Relaxed structures: Sr2TiPtO6

In Sr2TiPtO6, one Pt atom in 4 was replaced by Ga or Bi. All runs used one cell of 40 atoms, in which the atoms and the lattice relaxed.

Sr2TiPtO6 (I4/m), relaxed in r2SCAN:
{"group": "I4/m", "cell": {"a": 5.528, "c": 7.913}, "sites": [["O", "4e", 0, 0, 0.2531], ["O", "8h", 0.2119, 0.7191, 0.5], ["Pt", "2a", 0, 0, 0], ["Sr", "4d", 0, 0.5, 0.25], ["Ti", "2b", 0, 0, 0.5]]}

Sr2TiPtO6 (I4/m), relaxed in r2SCAN+D3(BJ):
{"group": "I4/m", "cell": {"a": 5.51, "c": 7.892}, "sites": [["O", "4e", 0, 0, 0.2531], ["O", "8h", 0.2113, 0.7186, 0.5], ["Pt", "2a", 0, 0, 0], ["Sr", "4d", 0, 0.5, 0.25], ["Ti", "2b", 0, 0, 0.5]]}

Ga substituting for Pt in Sr2TiPtO6 (I4/m), 1 in 4, spin-polarized, relaxed in r2SCAN:
{"group": "I4/m", "cell": {"a": 7.805, "c": 15.785}, "sites": [["Ga", "2a", 0, 0, 0], ["O", "4e", 0, 0, 0.1279], ["O", "4e", 0, 0, 0.3747], ["O", "8g", 0, 0.5, 0.124], ["O", "8h", 0.0198, 0.2523, 0], ["O", "8h", 0.0245, 0.2523, 0.5], ["O", "16i", 0.0353, 0.7525, 0.2503], ["Pt", "2b", 0, 0, 0.5], ["Pt", "4d", 0, 0.5, 0.25], ["Sr", "16i", 0.2472, 0.2477, 0.122], ["Ti", "4c", 0, 0.5, 0], ["Ti", "4e", 0, 0, 0.2469]]}

Ga substituting for Pt in Sr2TiPtO6 (I4/m), 1 in 4, spin-polarized, relaxed in PBEsol:
{"group": "I4/m", "cell": {"a": 7.768, "c": 15.728}, "sites": [["Ga", "2a", 0, 0, 0], ["O", "4e", 0, 0, 0.128], ["O", "4e", 0, 0, 0.3747], ["O", "8g", 0, 0.5, 0.1241], ["O", "8h", 0.0244, 0.2526, 0], ["O", "8h", 0.0304, 0.2521, 0.5], ["O", "16i", 0.0383, 0.7524, 0.2504], ["Pt", "2b", 0, 0, 0.5], ["Pt", "4d", 0, 0.5, 0.25], ["Sr", "16i", 0.2466, 0.2472, 0.1222], ["Ti", "4c", 0, 0.5, 0], ["Ti", "4e", 0, 0, 0.2477]]}

Ga substituting for Pt in Sr2TiPtO6 (I4/m), 1 in 4, spin-polarized, relaxed in r2SCAN+D3(BJ):
{"group": "I4/m", "cell": {"a": 7.781, "c": 15.734}, "sites": [["Ga", "2a", 0, 0, 0], ["O", "4e", 0, 0, 0.1278], ["O", "4e", 0, 0, 0.3747], ["O", "8g", 0, 0.5, 0.124], ["O", "8h", 0.0196, 0.2522, 0], ["O", "8h", 0.0243, 0.2523, 0.5], ["O", "16i", 0.0359, 0.7525, 0.2504], ["Pt", "2b", 0, 0, 0.5], ["Pt", "4d", 0, 0.5, 0.25], ["Sr", "16i", 0.247, 0.2475, 0.122], ["Ti", "4c", 0, 0.5, 0], ["Ti", "4e", 0, 0, 0.2471]]}

Bi substituting for Pt in Sr2TiPtO6 (I4/m), 1 in 4, spin-polarized, relaxed in r2SCAN:
{"group": "I4/m", "cell": {"a": 7.884, "c": 16.065}, "sites": [["Bi", "2a", 0, 0, 0], ["O", "4e", 0, 0, 0.1339], ["O", "4e", 0, 0, 0.3746], ["O", "8g", 0, 0.5, 0.1241], ["O", "8h", 0.0517, 0.2531, 0.5], ["O", "8h", 0.0568, 0.2653, 0], ["O", "16i", 0.0271, 0.7532, 0.2516], ["Pt", "2b", 0, 0, 0.5], ["Pt", "4d", 0, 0.5, 0.25], ["Sr", "16i", 0.2444, 0.2452, 0.3714], ["Ti", "4c", 0, 0.5, 0], ["Ti", "4e", 0, 0, 0.2514]]}

Bi substituting for Pt in Sr2TiPtO6 (I4/m), 1 in 4, spin-polarized, relaxed in PBEsol:
{"group": "I4/m", "cell": {"a": 7.844, "c": 16.009}, "sites": [["Bi", "2a", 0, 0, 0], ["O", "4e", 0, 0, 0.1343], ["O", "4e", 0, 0, 0.3748], ["O", "8g", 0, 0.5, 0.1241], ["O", "8h", 0.0547, 0.2529, 0.5], ["O", "8h", 0.0611, 0.2659, 0], ["O", "16i", 0.0298, 0.753, 0.2518], ["Pt", "2b", 0, 0, 0.5], ["Pt", "4d", 0, 0.5, 0.25], ["Sr", "16i", 0.2443, 0.2457, 0.3713], ["Ti", "4c", 0, 0.5, 0], ["Ti", "4e", 0, 0, 0.252]]}

Bi substituting for Pt in Sr2TiPtO6 (I4/m), 1 in 4, spin-polarized, relaxed in r2SCAN+D3(BJ):
{"group": "I4/m", "cell": {"a": 7.857, "c": 16.019}, "sites": [["Bi", "2a", 0, 0, 0], ["O", "4e", 0, 0, 0.1338], ["O", "4e", 0, 0, 0.3746], ["O", "8g", 0, 0.5, 0.124], ["O", "8h", 0.0524, 0.2532, 0.5], ["O", "8h", 0.0578, 0.2651, 0], ["O", "16i", 0.0273, 0.7532, 0.2515], ["Pt", "2b", 0, 0, 0.5], ["Pt", "4d", 0, 0.5, 0.25], ["Sr", "16i", 0.2446, 0.2455, 0.3713], ["Ti", "4c", 0, 0.5, 0], ["Ti", "4e", 0, 0, 0.2516]]}
